Relaxed crystal structures

KBF4 (F-43m), relaxed in HSE06:
{"group": "F-43m", "cell": {"a": 7.313}, "sites": [["K", "4b", 0.5, 0.5, 0.5], ["B", "4a", 0, 0, 0], ["F", "16e", 0.1101, 0.1101, 0.1101]]}

BeF2 (Fd-3m), relaxed in HSE06:
{"group": "Fd-3m", "origin": 2, "cell": {"a": 7.126}, "sites": [["Be", "8a", 0.125, 0.125, 0.125], ["F", "16c", 0, 0, 0]]}

KBeF3 (Pm-3m), relaxed in HSE06:
{"group": "Pm-3m", "cell": {"a": 3.694}, "sites": [["K", "1a", 0, 0, 0], ["Be", "1b", 0.5, 0.5, 0.5], ["F", "3c", 0, 0.5, 0.5]]}

BeF2 (I-42d), relaxed in HSE06:
{"group": "I-42d", "cell": {"a": 4.781, "c": 7.062}, "sites": [["Be", "4a", 0, 0, 0], ["F", "8d", 0.09, 0.25, 0.125]]}

KBF4 (P-43m), relaxed in HSE06:
{"group": "P-43m", "cell": {"a": 4.615}, "sites": [["K", "1b", 0.5, 0.5, 0.5], ["B", "1a", 0, 0, 0], ["F", "4e", 0.1748, 0.1748, 0.1748]]}
